Relaxed surfaces of Sr2SiO4 (P21/c)

Miller indices refer to the conventional cell with roughly a = 5.7 Å, b = 7.1 Å, c = 11.0 Å, beta = 117.9°. A slab's termination, or an adsorbate's site, needn't be the most stable one. Unless it was free, the lattice is the bulk crystal's, which may come from another functional.

A (010) slab with CO added as an adsorbate (1 C, 65 O, 16 Si and 32 Sr atoms), relaxed in r2SCAN with the first 32 atoms held:
114
Lattice="5.1399 9.7335 0 -11.3448 0 0 0 0 29.6362" pbc="T T F"
Sr -4.268 2.818 6.631
Sr 1.403 2.818 6.631
O -4.154 5.168 6.557
O 1.516 5.169 6.555
O -5.49 1.063 7.673
O 0.182 1.063 7.674
Sr -4.78 8.552 7.707
Sr 0.892 8.551 7.707
O -7.979 2.175 7.807
O -2.306 2.177 7.808
O -2.485 9.193 7.769
O 3.186 9.195 7.768
Si -4.607 5.485 8.064
Si 1.066 5.486 8.063
Si -7.036 0.891 8.261
Si -1.364 0.892 8.261
O -5.954 6.382 8.288
O -0.282 6.382 8.289
O -4.894 4 8.761
O 0.78 4 8.761
Sr -7.415 4.362 8.947
Sr -1.743 4.363 8.946
O -3.429 6.211 8.949
O 2.244 6.212 8.947
O -6.953 0.851 9.9
O -1.281 0.85 9.901
Sr -1.792 7.852 9.875
Sr 3.881 7.851 9.875
Sr -10.1 1.869 10.026
Sr -4.425 1.869 10.026
O -4.991 8.963 10.016
O 0.681 8.964 10.016
Sr -4.506 5.594 11.182
Sr 1.165 5.596 11.178
O -8.593 3.479 11.253
O -2.922 3.479 11.253
O -7.019 5.542 11.288
O -1.348 5.543 11.289
Si -4.703 8.907 11.613
Si 0.971 8.908 11.613
O -5.944 3.126 11.69
O -0.273 3.126 11.686
O -3.379 8 11.891
O 2.294 8 11.888
Si -7.249 4.06 11.988
Si -1.577 4.06 11.987
O -9.58 0.679 12.23
O -3.905 0.679 12.232
Sr -7.033 0.753 12.348
Sr -1.36 0.75 12.349
O -6.035 8.358 12.382
O -0.362 8.36 12.382
Sr -7.613 6.794 13.55
Sr -4.274 2.939 13.588
Sr 1.397 2.941 13.58
O -7.5 4.191 13.576
O -1.825 4.188 13.577
O -4.386 5.543 13.56
O 1.282 5.546 13.555
Sr -1.937 6.795 13.551
O -5.85 1.374 14.751
O -0.179 1.375 14.753
Sr -4.851 8.979 14.78
Sr 0.817 8.986 14.789
O -2.305 9.053 14.904
O 3.362 9.056 14.903
Si -4.637 5.674 15.149
Si 1.035 5.674 15.144
O -8.506 1.732 15.237
O -2.836 1.735 15.253
O -5.943 6.606 15.445
O -0.268 6.609 15.447
Si -7.183 0.826 15.519
Si -1.512 0.827 15.524
O -4.866 4.192 15.85
O 0.806 4.19 15.84
O -3.293 6.258 15.883
O 2.381 6.253 15.877
Sr -7.376 4.137 15.953
Sr -1.71 4.143 15.955
O -6.898 0.771 17.117
O -1.218 0.77 17.119
Sr -1.791 7.866 17.115
Sr 3.885 7.861 17.106
Sr -10.105 1.887 17.233
O -4.935 8.881 17.223
O 0.745 8.887 17.241
Sr -4.411 1.882 17.281
O -8.451 3.508 18.185
O -2.79 3.538 18.182
Sr -4.472 5.384 18.195
Sr 1.203 5.36 18.183
O -6.998 5.73 18.371
O -1.315 5.741 18.375
O -0.261 3.356 18.832
O -5.931 3.352 18.863
Si -4.859 8.844 18.862
Si 0.828 8.844 18.878
Si -7.281 4.248 19.072
Si -1.607 4.254 19.068
O 1.729 7.53 19.339
O -3.884 7.586 19.317
O -3.673 0.516 19.378
O -9.458 0.563 19.354
Sr -7.156 1.195 19.418
Sr -1.384 1.179 19.438
O -6.4 8.641 19.45
O -0.72 8.71 19.47
Sr -7.638 6.917 20.517
Sr -1.92 6.92 20.52
O -7.75 4.569 20.574
O -2.051 4.564 20.578
C 0.526 7.67 22.149
O 1.551 7.963 22.519

A (010) slab with CO added as an adsorbate (1 C, 65 O, 16 Si and 32 Sr atoms), relaxed in r2SCAN with the first 32 atoms held:
114
Lattice="5.1399 9.7335 0 -11.3448 0 0 0 0 29.6362" pbc="T T F"
Sr -4.268 2.818 6.631
Sr 1.403 2.818 6.631
O -4.154 5.168 6.557
O 1.516 5.169 6.555
O -5.49 1.063 7.673
O 0.182 1.063 7.674
Sr -4.78 8.552 7.707
Sr 0.892 8.551 7.707
O -7.979 2.175 7.807
O -2.306 2.177 7.808
O -2.485 9.193 7.769
O 3.186 9.195 7.768
Si -4.607 5.485 8.064
Si 1.066 5.486 8.063
Si -7.036 0.891 8.261
Si -1.364 0.892 8.261
O -5.954 6.382 8.288
O -0.282 6.382 8.289
O -4.894 4 8.761
O 0.78 4 8.761
Sr -7.415 4.362 8.947
Sr -1.743 4.363 8.946
O -3.429 6.211 8.949
O 2.244 6.212 8.947
O -6.953 0.851 9.9
O -1.281 0.85 9.901
Sr -1.792 7.852 9.875
Sr 3.881 7.851 9.875
Sr -10.1 1.869 10.026
Sr -4.425 1.869 10.026
O -4.991 8.963 10.016
O 0.681 8.964 10.016
Sr -4.506 5.593 11.181
Sr 1.165 5.596 11.178
O -8.593 3.478 11.252
O -2.921 3.479 11.252
O -7.018 5.541 11.288
O -1.347 5.542 11.289
Si -4.702 8.906 11.612
Si 0.972 8.907 11.614
O -5.943 3.125 11.688
O -0.272 3.126 11.686
O -3.378 8 11.89
O 2.295 7.999 11.887
Si -7.248 4.059 11.987
Si -1.576 4.059 11.987
O -9.579 0.678 12.231
O -3.903 0.679 12.231
Sr -7.031 0.751 12.348
Sr -1.36 0.75 12.349
O -6.034 8.358 12.381
O -0.36 8.359 12.383
Sr -7.612 6.792 13.547
Sr -1.935 6.794 13.55
Sr -4.273 2.937 13.587
Sr 1.399 2.94 13.58
O -7.498 4.188 13.575
O -1.824 4.186 13.576
O -4.384 5.543 13.558
O 1.284 5.544 13.554
O -5.849 1.371 14.745
O -0.178 1.375 14.753
Sr -4.848 8.979 14.776
Sr 0.819 8.982 14.794
O -2.304 9.051 14.902
O 3.364 9.056 14.901
Si -4.635 5.672 15.147
Si 1.036 5.673 15.143
O -8.503 1.73 15.239
O -2.836 1.733 15.252
O -5.941 6.605 15.442
O -0.266 6.608 15.445
Si -7.179 0.824 15.517
Si -1.511 0.826 15.522
O -4.864 4.191 15.847
O 0.806 4.189 15.84
O -3.292 6.256 15.882
O 2.382 6.252 15.877
Sr -7.374 4.134 15.951
Sr -1.709 4.142 15.954
O -6.885 0.766 17.113
O -1.218 0.768 17.118
Sr -1.789 7.865 17.114
Sr 3.894 7.86 17.096
Sr -10.109 1.888 17.229
O -4.933 8.877 17.218
Sr -4.407 1.877 17.284
O 0.762 8.861 17.253
O -8.453 3.506 18.182
O -2.789 3.535 18.18
Sr -4.47 5.382 18.191
Sr 1.201 5.361 18.185
O -7.003 5.729 18.366
O -1.316 5.738 18.371
O -5.93 3.351 18.848
O -0.261 3.355 18.831
Si -4.859 8.841 18.858
Si 0.82 8.838 18.893
Si -7.28 4.244 19.065
Si -1.607 4.252 19.066
O -9.463 0.562 19.349
O -3.887 7.584 19.318
O -3.672 0.51 19.384
Sr -7.163 1.197 19.414
Sr -1.383 1.174 19.438
O 1.699 7.519 19.391
O -6.403 8.639 19.442
O -0.736 8.722 19.462
Sr -7.622 6.907 20.515
Sr -1.913 6.919 20.516
O -7.74 4.558 20.571
O -2.053 4.563 20.575
C 0.637 7.486 22.045
O 1.633 7.751 22.51

A (010) slab with H2O added as an adsorbate (2 H, 65 O, 16 Si and 32 Sr atoms), relaxed in r2SCAN with the first 32 atoms held:
115
Lattice="5.1399 9.7335 0 -11.3448 0 0 0 0 29.6362" pbc="T T F"
Sr -4.268 2.818 6.631
Sr 1.403 2.818 6.631
O -4.154 5.168 6.557
O 1.516 5.169 6.555
O -5.49 1.063 7.673
O 0.182 1.063 7.674
Sr -4.78 8.552 7.707
Sr 0.892 8.551 7.707
O -7.979 2.175 7.807
O -2.306 2.177 7.808
O -2.485 9.193 7.769
O 3.186 9.195 7.768
Si -4.607 5.485 8.064
Si 1.066 5.486 8.063
Si -7.036 0.891 8.261
Si -1.364 0.892 8.261
O -5.954 6.382 8.288
O -0.282 6.382 8.289
O -4.894 4 8.761
O 0.78 4 8.761
Sr -7.415 4.362 8.947
Sr -1.743 4.363 8.946
O -3.429 6.211 8.949
O 2.244 6.212 8.947
O -6.953 0.851 9.9
O -1.281 0.85 9.901
Sr -1.792 7.852 9.875
Sr 3.881 7.851 9.875
Sr -10.1 1.869 10.026
Sr -4.425 1.869 10.026
O -4.991 8.963 10.016
O 0.681 8.964 10.016
Sr -4.503 5.587 11.191
Sr 1.165 5.595 11.181
O -8.589 3.472 11.252
O -2.92 3.473 11.254
O -7.014 5.537 11.28
O -1.348 5.537 11.29
Si -4.708 8.901 11.608
Si 0.971 8.904 11.612
O -5.942 3.122 11.71
O -0.27 3.12 11.681
O -3.388 7.992 11.9
O 2.287 7.985 11.886
Si -7.248 4.06 11.99
Si -1.574 4.052 11.987
O -9.59 0.671 12.235
O -3.893 0.671 12.239
Sr -1.353 0.747 12.363
Sr -7.035 0.756 12.352
O -6.045 8.351 12.367
O -0.367 8.362 12.374
Sr -7.62 6.795 13.547
Sr -1.917 6.786 13.548
Sr -4.252 2.932 13.599
Sr 1.394 2.952 13.574
O -7.519 4.211 13.573
O -1.815 4.171 13.578
O -4.378 5.514 13.57
O 1.229 5.535 13.562
Sr -4.827 8.97 14.719
O -5.823 1.376 14.751
O -0.157 1.381 14.801
Sr 0.824 9.001 14.782
O -2.276 9.053 14.872
O 3.365 9.073 14.89
O -8.48 1.732 15.191
Si -4.641 5.663 15.157
Si 1.022 5.685 15.158
O -2.803 1.753 15.319
O -5.926 6.631 15.422
Si -7.165 0.823 15.5
O -0.267 6.635 15.469
Si -1.491 0.815 15.572
O 2.383 6.27 15.842
O -4.897 4.191 15.871
O 0.819 4.2 15.87
O -3.289 6.23 15.888
Sr -7.402 4.147 15.957
Sr -1.706 4.158 15.967
O -6.894 0.763 17.099
Sr -10.124 1.859 17.124
Sr 3.868 7.801 17.078
Sr -1.864 7.85 17.103
O -4.712 8.916 17.122
O -1.161 0.697 17.162
O 0.838 9.074 17.241
Sr -4.407 1.934 17.285
O -2.825 3.596 18.144
O -8.419 3.351 18.204
O -7.016 5.595 18.204
Sr 1.245 5.222 18.269
Sr -4.507 5.387 18.252
O -1.235 5.699 18.387
Si -4.762 8.784 18.746
Si 0.834 8.776 18.825
O -0.295 3.283 18.881
O -5.941 3.318 19.033
Si -7.307 4.222 19.071
Si -1.627 4.216 19.072
O 1.7 7.455 19.212
O -3.65 7.657 19.207
O -6.261 8.345 19.243
O -9.644 0.553 19.348
Sr -7.291 1.196 19.361
O -0.688 8.75 19.423
O -3.551 0.388 19.515
Sr -0.928 0.986 19.614
H -3.212 0.152 20.426
O -7.921 4.68 20.484
Sr -1.799 6.898 20.486
O -2.105 4.578 20.563
Sr 3.619 7.069 20.604
O 3.13 9.353 21.495
H 2.965 9.718 22.367

A (010) slab with H2O added as an adsorbate (2 H, 65 O, 16 Si and 32 Sr atoms), relaxed in r2SCAN with the first 32 atoms held:
115
Lattice="5.1399 9.7335 0 -11.3448 0 0 0 0 29.6362" pbc="T T F"
Sr -4.268 2.818 6.631
Sr 1.403 2.818 6.631
O -4.154 5.168 6.557
O 1.516 5.169 6.555
O -5.49 1.063 7.673
O 0.182 1.063 7.674
Sr -4.78 8.552 7.707
Sr 0.892 8.551 7.707
O -7.979 2.175 7.807
O -2.306 2.177 7.808
O -2.485 9.193 7.769
O 3.186 9.195 7.768
Si -4.607 5.485 8.064
Si 1.066 5.486 8.063
Si -7.036 0.891 8.261
Si -1.364 0.892 8.261
O -5.954 6.382 8.288
O -0.282 6.382 8.289
O -4.894 4 8.761
O 0.78 4 8.761
Sr -7.415 4.362 8.947
Sr -1.743 4.363 8.946
O -3.429 6.211 8.949
O 2.244 6.212 8.947
O -6.953 0.851 9.9
O -1.281 0.85 9.901
Sr -1.792 7.852 9.875
Sr 3.881 7.851 9.875
Sr -10.1 1.869 10.026
Sr -4.425 1.869 10.026
O -4.991 8.963 10.016
O 0.681 8.964 10.016
O -2.92 3.479 11.244
Sr -4.506 5.601 11.186
Sr 1.169 5.591 11.185
O -8.594 3.479 11.254
O -7.02 5.542 11.293
O -1.344 5.543 11.282
Si -4.699 8.906 11.613
Si 0.967 8.905 11.611
O -5.946 3.126 11.689
O -0.269 3.128 11.688
O -3.378 7.991 11.886
O 2.291 8 11.896
Si -7.25 4.059 11.991
Si -1.575 4.06 11.979
O -9.566 0.676 12.232
O -3.915 0.677 12.23
Sr -7.027 0.749 12.349
Sr -1.361 0.751 12.349
O -6.032 8.361 12.381
O -0.366 8.353 12.378
Sr -4.278 2.943 13.572
Sr 1.402 2.933 13.597
O -7.499 4.183 13.582
O -1.835 4.193 13.564
O -4.396 5.539 13.57
O 1.285 5.543 13.565
Sr -7.595 6.798 13.555
Sr -1.944 6.792 13.556
O -0.187 1.381 14.717
Sr 0.841 8.96 14.749
O -5.863 1.369 14.758
Sr -4.858 9.016 14.804
O -2.321 9.048 14.913
O 3.393 9.038 14.891
O -2.83 1.707 15.211
Si -4.642 5.667 15.162
Si 1.046 5.672 15.155
O -8.518 1.728 15.285
Si -7.191 0.815 15.538
Si -1.5 0.814 15.502
O -5.927 6.628 15.454
O -0.267 6.591 15.465
O -4.903 4.186 15.85
Sr -1.679 4.133 15.924
O 0.829 4.193 15.864
O -3.285 6.216 15.894
O 2.389 6.275 15.881
Sr -7.417 4.145 15.966
O -1.187 0.741 17.095
O -6.889 0.765 17.133
Sr -4.491 1.906 17.119
Sr -1.842 7.838 17.121
Sr 3.965 7.867 17.122
O 0.737 8.914 17.147
O -4.842 8.905 17.275
Sr -10.029 1.874 17.396
O -2.746 3.385 18.072
O -8.533 3.676 18.209
Sr 1.168 5.554 18.177
Sr -4.42 5.295 18.262
O -1.314 5.6 18.337
O -6.922 5.766 18.454
O -5.984 3.336 18.826
Si 0.85 8.885 18.774
Si -4.719 8.835 18.917
Si -1.669 4.139 19.048
O -0.313 3.226 19.085
Si -7.293 4.271 19.089
O 2.049 7.827 19.182
O -3.998 0.667 19.295
O -3.827 7.498 19.327
O -9.151 0.479 19.409
Sr -1.607 1.087 19.374
O -0.617 8.451 19.395
Sr -6.84 1.086 19.483
O -6.266 8.735 19.522
H 0.547 4.198 20.465
O -2.349 4.506 20.459
Sr -1.863 6.786 20.526
Sr -7.519 6.97 20.509
O -7.705 4.562 20.626
H 1.999 4.685 20.821
O 1.039 4.991 20.772

A (010) slab with H2O added as an adsorbate (2 H, 65 O, 16 Si and 32 Sr atoms), relaxed in r2SCAN with the first 32 atoms held:
115
Lattice="5.1399 9.7335 0 -11.3448 0 0 0 0 29.6362" pbc="T T F"
Sr -4.268 2.818 6.631
Sr 1.403 2.818 6.631
O -4.154 5.168 6.557
O 1.516 5.169 6.555
O -5.49 1.063 7.673
O 0.182 1.063 7.674
Sr -4.78 8.552 7.707
Sr 0.892 8.551 7.707
O -7.979 2.175 7.807
O -2.306 2.177 7.808
O -2.485 9.193 7.769
O 3.186 9.195 7.768
Si -4.607 5.485 8.064
Si 1.066 5.486 8.063
Si -7.036 0.891 8.261
Si -1.364 0.892 8.261
O -5.954 6.382 8.288
O -0.282 6.382 8.289
O -4.894 4 8.761
O 0.78 4 8.761
Sr -7.415 4.362 8.947
Sr -1.743 4.363 8.946
O -3.429 6.211 8.949
O 2.244 6.212 8.947
O -6.953 0.851 9.9
O -1.281 0.85 9.901
Sr -1.792 7.852 9.875
Sr 3.881 7.851 9.875
Sr -10.1 1.869 10.026
Sr -4.425 1.869 10.026
O -4.991 8.963 10.016
O 0.681 8.964 10.016
Sr -4.502 5.587 11.191
Sr 1.165 5.595 11.181
O -8.589 3.473 11.252
O -2.92 3.473 11.256
O -7.014 5.537 11.281
O -1.348 5.537 11.29
Si -4.708 8.901 11.608
Si 0.97 8.904 11.613
O -5.942 3.122 11.709
O -0.27 3.121 11.68
O -3.389 7.992 11.9
O 2.287 7.986 11.885
Si -7.248 4.061 11.99
Si -1.573 4.053 11.987
O -9.59 0.671 12.235
O -3.894 0.672 12.239
Sr -1.354 0.746 12.363
Sr -7.035 0.757 12.351
O -6.046 8.352 12.367
O -0.367 8.362 12.374
Sr -7.621 6.797 13.547
Sr -1.917 6.786 13.548
Sr -4.252 2.931 13.599
Sr 1.392 2.952 13.574
O -7.52 4.211 13.572
O -1.813 4.172 13.578
O -4.376 5.512 13.571
O 1.231 5.538 13.562
Sr -4.826 8.973 14.719
O -5.823 1.376 14.754
O -0.16 1.38 14.799
Sr 0.821 9 14.785
O -2.273 9.051 14.873
O 3.361 9.074 14.891
O -8.482 1.729 15.188
Si -4.641 5.663 15.157
Si 1.024 5.686 15.159
O -2.804 1.756 15.321
O -5.926 6.631 15.419
Si -7.166 0.822 15.501
O -0.268 6.634 15.469
Si -1.493 0.816 15.573
O 2.383 6.272 15.843
O -4.9 4.192 15.873
O 0.822 4.2 15.868
O -3.289 6.229 15.889
Sr -7.404 4.148 15.956
Sr -1.703 4.158 15.968
O -6.899 0.763 17.1
Sr -10.125 1.86 17.128
Sr 3.874 7.801 17.077
Sr -1.864 7.85 17.105
O -4.718 8.914 17.121
O -1.16 0.697 17.162
O 0.83 9.079 17.243
Sr -4.412 1.94 17.281
O -2.824 3.597 18.145
O -8.418 3.352 18.2
O -7.013 5.594 18.202
Sr 1.247 5.223 18.272
Sr -4.508 5.387 18.25
O -1.233 5.701 18.389
Si -4.764 8.783 18.745
Si 0.835 8.779 18.827
O -0.293 3.285 18.88
O -5.943 3.317 19.038
Si -7.307 4.223 19.071
Si -1.625 4.217 19.071
O 1.702 7.459 19.21
O -3.653 7.655 19.204
O -6.263 8.347 19.245
O -9.643 0.552 19.346
Sr -7.295 1.196 19.364
O -0.685 8.754 19.432
O -3.542 0.392 19.511
Sr -0.932 0.988 19.619
H -3.223 0.168 20.431
O -7.927 4.685 20.479
Sr -1.802 6.898 20.487
O -2.101 4.577 20.563
Sr 3.617 7.073 20.607
O 3.145 9.361 21.508
H 2.975 9.718 22.382

A (010) slab (64 O, 16 Si and 32 Sr atoms), relaxed in r2SCAN with the first 32 atoms held:
112
Lattice="5.1399 9.7335 0 -11.3448 0 0 0 0 29.6362" pbc="T T F"
Sr -4.268 2.818 6.631
Sr 1.403 2.818 6.631
O -4.154 5.168 6.557
O 1.516 5.169 6.555
O -5.49 1.063 7.673
O 0.182 1.063 7.674
Sr -4.78 8.552 7.707
Sr 0.892 8.551 7.707
O -7.979 2.175 7.807
O -2.306 2.177 7.808
O -2.485 9.193 7.769
O 3.186 9.195 7.768
Si -4.607 5.485 8.064
Si 1.066 5.486 8.063
Si -7.036 0.891 8.261
Si -1.364 0.892 8.261
O -5.954 6.382 8.288
O -0.282 6.382 8.289
O -4.894 4 8.761
O 0.78 4 8.761
Sr -7.415 4.362 8.947
Sr -1.743 4.363 8.946
O -3.429 6.211 8.949
O 2.244 6.212 8.947
O -6.953 0.851 9.9
O -1.281 0.85 9.901
Sr -1.792 7.852 9.875
Sr 3.881 7.851 9.875
Sr -10.1 1.869 10.026
Sr -4.425 1.869 10.026
O -4.991 8.963 10.016
O 0.681 8.964 10.016
Sr -4.505 5.594 11.181
Sr 1.165 5.595 11.178
O -8.592 3.478 11.253
O -2.921 3.477 11.254
O -7.018 5.541 11.287
O -1.348 5.542 11.288
Si -4.702 8.906 11.612
Si 0.97 8.907 11.613
O -5.943 3.125 11.689
O -0.271 3.127 11.685
O -3.378 7.999 11.889
O 2.295 8 11.887
Si -7.248 4.059 11.987
Si -1.576 4.06 11.987
O -9.577 0.678 12.23
O -3.907 0.678 12.233
Sr -1.36 0.749 12.348
Sr -7.032 0.751 12.349
O -6.034 8.358 12.382
O -0.362 8.357 12.381
Sr -7.611 6.794 13.549
Sr -4.273 2.939 13.587
Sr 1.397 2.939 13.581
O -7.496 4.189 13.576
O -1.822 4.189 13.577
O -4.384 5.543 13.558
O 1.287 5.545 13.554
Sr -1.936 6.793 13.551
O -0.178 1.37 14.743
O -5.845 1.373 14.761
Sr -4.849 8.981 14.779
Sr 0.819 8.98 14.787
O -2.302 9.052 14.901
O 3.362 9.054 14.9
Si -4.636 5.674 15.146
Si 1.038 5.672 15.143
O -8.505 1.73 15.236
O -2.832 1.736 15.249
O -5.939 6.61 15.443
O -0.266 6.606 15.445
Si -7.182 0.824 15.52
Si -1.509 0.825 15.518
O -4.867 4.193 15.846
O 0.808 4.189 15.84
O -3.292 6.254 15.882
O 2.383 6.253 15.877
Sr -7.379 4.135 15.951
Sr -1.706 4.141 15.955
O -6.907 0.767 17.12
O -1.211 0.766 17.113
Sr -1.788 7.865 17.11
Sr 3.892 7.862 17.103
Sr -10.093 1.877 17.25
O -4.923 8.879 17.227
O 0.738 8.882 17.237
Sr -4.417 1.878 17.265
O -8.456 3.514 18.184
O -2.782 3.519 18.187
Sr -4.466 5.37 18.188
Sr 1.202 5.368 18.182
O -6.994 5.728 18.369
O -1.321 5.731 18.369
O -5.932 3.345 18.846
O -0.256 3.351 18.844
Si -4.848 8.837 18.866
Si 0.824 8.839 18.876
Si -7.278 4.243 19.068
Si -1.603 4.246 19.071
O 1.752 7.543 19.329
O -3.894 7.563 19.322
O -9.421 0.543 19.363
O -3.704 0.527 19.368
Sr -7.126 1.187 19.427
Sr -1.412 1.178 19.429
O -6.393 8.653 19.452
O -0.722 8.682 19.465
Sr -7.626 6.91 20.5
Sr -1.934 6.918 20.503
O -7.731 4.561 20.575
O -2.051 4.567 20.579
